Relaxed surfaces of Nb (Im-3m)

Miller indices refer to the conventional cell with roughly a = 3.3 Å. A slab's termination, or an adsorbate's site, needn't be the most stable one. Unless it was free, the lattice is the bulk crystal's, which may come from another functional.

A (110) slab (Nb7), relaxed in r2SCAN:
7
Lattice="2.8599 0 0 -0.9533 2.6963 0 0 0 28.7905" pbc="T T F"
Nb 0 0 7.49
Nb 0.953 1.348 9.726
Nb 0 0 12.07
Nb 0.953 1.348 14.395
Nb 0 0 16.721
Nb 0.953 1.348 19.064
Nb 0 0 21.301

A (211) slab (Nb12), relaxed in r2SCAN:
12
Lattice="2.8599 0 0 0 4.6702 0 0 0 29.6098" pbc="T T F"
Nb 2.64 0 7.602
Nb 0.868 2.335 8.752
Nb 1.811 0 10.083
Nb 2.797 2.335 11.467
Nb 0.941 0 12.774
Nb 1.912 2.335 14.118
Nb 2.854 0 15.492
Nb 0.966 2.335 16.836
Nb 1.969 0 18.143
Nb 0.096 2.335 19.527
Nb 1.039 0 20.857
Nb 2.126 2.335 22.007

A (321) slab (Nb18), relaxed in r2SCAN:
18
Lattice="2.8599 0 0 -0.9533 7.1338 0 0 0 29.7838" pbc="T T F"
Nb 1.887 7.024 7.653
Nb -0.049 4.627 8.295
Nb 0.93 2.06 9.125
Nb 0.967 6.631 10.103
Nb 1.892 4.059 10.896
Nb -0.014 1.559 11.827
Nb 0.019 6.134 12.675
Nb 0.968 3.577 13.561
Nb 1.922 1.028 14.463
Nb 1.891 5.596 15.32
Nb -0.014 3.047 16.222
Nb 0.934 0.491 17.108
Nb 0.967 5.065 17.957
Nb 1.922 2.566 18.888
Nb 1.893 7.127 19.681
Nb 0.023 4.564 20.659
Nb 1.002 1.998 21.489
Nb 0.973 6.734 22.131

A (310) slab (Nb15), relaxed in r2SCAN:
15
Lattice="3.3023 0 0 -1.6512 5.2214 0 0 0 29.3999" pbc="T T F"
Nb 0 0.086 7.611
Nb 0 3.239 8.397
Nb 1.651 1.052 9.457
Nb 1.651 4.175 10.484
Nb 0 2.086 11.572
Nb 0 5.213 12.613
Nb 1.651 3.132 13.652
Nb 0 1.044 14.7
Nb 0 4.178 15.748
Nb 1.651 2.097 16.787
Nb 0 0.003 17.828
Nb 0 3.135 18.916
Nb 1.651 1.036 19.943
Nb 1.651 4.071 21.003
Nb 0 2.002 21.789

A (110) slab (Nb4), relaxed in r2SCAN:
4
Lattice="2.8599 0 0 -0.9533 2.6963 0 0 0 21.7852" pbc="T T F"
Nb 0 0 7.497
Nb 0.953 1.348 9.715
Nb 0 0 12.07
Nb 0.953 1.348 14.288

A (110) slab with H added as an adsorbate (HNb24), relaxed in r2SCAN with the first 12 atoms held:
25
Lattice="3.8132 5.3926 0 -6.6731 2.6963 0 0 0 21.7852" pbc="T T F"
Nb 0 0 6.247
Nb -3.813 2.696 6.247
Nb -0.953 2.696 6.247
Nb 1.907 2.696 6.247
Nb -1.907 5.393 6.247
Nb 0.953 5.393 6.247
Nb -1.907 1.348 8.465
Nb 0.953 1.348 8.465
Nb -2.86 4.044 8.465
Nb 0 4.044 8.465
Nb 2.86 4.044 8.465
Nb -0.953 6.741 8.465
Nb -3.826 2.701 10.821
Nb -0.959 2.696 10.819
Nb -4.766 5.387 10.78
Nb -1.904 5.39 10.83
Nb 0.961 5.387 10.818
Nb -2.857 8.086 10.83
Nb -1.916 1.357 13.031
Nb -0.005 4.017 13.016
Nb -0.939 6.71 13.03
Nb -5.721 4.03 13.071
Nb -2.894 4.078 13.051
Nb -3.789 6.72 13.063
H -0.508 0.342 14.108

A (110) slab with H added as an adsorbate (HNb24), relaxed in r2SCAN with the first 12 atoms held:
25
Lattice="3.8132 5.3926 0 -6.6731 2.6963 0 0 0 21.7852" pbc="T T F"
Nb 0 0 6.247
Nb -3.813 2.696 6.247
Nb -0.953 2.696 6.247
Nb 1.907 2.696 6.247
Nb -1.907 5.393 6.247
Nb 0.953 5.393 6.247
Nb -1.907 1.348 8.465
Nb 0.953 1.348 8.465
Nb -2.86 4.044 8.465
Nb 0 4.044 8.465
Nb 2.86 4.044 8.465
Nb -0.953 6.741 8.465
Nb 0 0 10.826
Nb -3.824 2.698 10.825
Nb -0.956 2.693 10.834
Nb 1.907 2.696 10.761
Nb -1.904 5.396 10.834
Nb 0.964 5.391 10.825
Nb -1.894 1.343 13.043
Nb 0.029 4.016 13.025
Nb -2.889 4.073 13.025
Nb -0.966 6.746 13.043
Nb 0.957 1.364 13.058
Nb -3.816 6.725 13.058
H 0 0 14.169

A (110) slab with CO added as an adsorbate (CNb24O), relaxed in r2SCAN with the first 12 atoms held:
26
Lattice="3.8132 5.3926 0 -6.6731 2.6963 0 0 0 21.7852" pbc="T T F"
Nb 0 0 6.247
Nb -3.813 2.696 6.247
Nb -0.953 2.696 6.247
Nb 1.907 2.696 6.247
Nb -1.907 5.393 6.247
Nb 0.953 5.393 6.247
Nb -1.907 1.348 8.465
Nb 0.953 1.348 8.465
Nb -2.86 4.044 8.465
Nb 0 4.044 8.465
Nb 2.86 4.044 8.465
Nb -0.953 6.741 8.465
Nb -1.917 5.402 10.747
Nb -0.02 0.013 10.836
Nb -3.818 2.699 10.829
Nb -0.939 2.691 10.845
Nb 1.907 2.697 10.816
Nb 0.949 5.396 10.814
Nb 0.058 4.053 13.022
Nb 2.806 4.069 13.009
Nb -1.95 1.342 13.09
Nb -2.835 4.075 13.068
Nb -0.975 6.72 13.081
Nb 0.905 1.381 13.178
C -4.404 3.128 14.335
O -3.342 2.357 14.533

A (110) slab with CO added as an adsorbate (CNb24O), relaxed in r2SCAN with the first 12 atoms held:
26
Lattice="3.8132 5.3926 0 -6.6731 2.6963 0 0 0 21.7852" pbc="T T F"
Nb 0 0 6.247
Nb -3.813 2.696 6.247
Nb -0.953 2.696 6.247
Nb 1.907 2.696 6.247
Nb -1.907 5.393 6.247
Nb 0.953 5.393 6.247
Nb -1.907 1.348 8.465
Nb 0.953 1.348 8.465
Nb -2.86 4.044 8.465
Nb 0 4.044 8.465
Nb 2.86 4.044 8.465
Nb -0.953 6.741 8.465
Nb -4.757 5.397 10.742
Nb -0.001 0.001 10.782
Nb -3.812 2.694 10.845
Nb -0.948 2.708 10.837
Nb -1.9 5.404 10.803
Nb 0.941 5.409 10.846
Nb -0.073 4.104 13.035
Nb -3.788 6.684 13.026
Nb -5.641 4.117 13.102
Nb -2.803 4.075 13.081
Nb -1.01 6.811 13.091
Nb -1.925 1.396 13.153
C -0.22 0.349 14.273
O 2.482 5.352 14.811
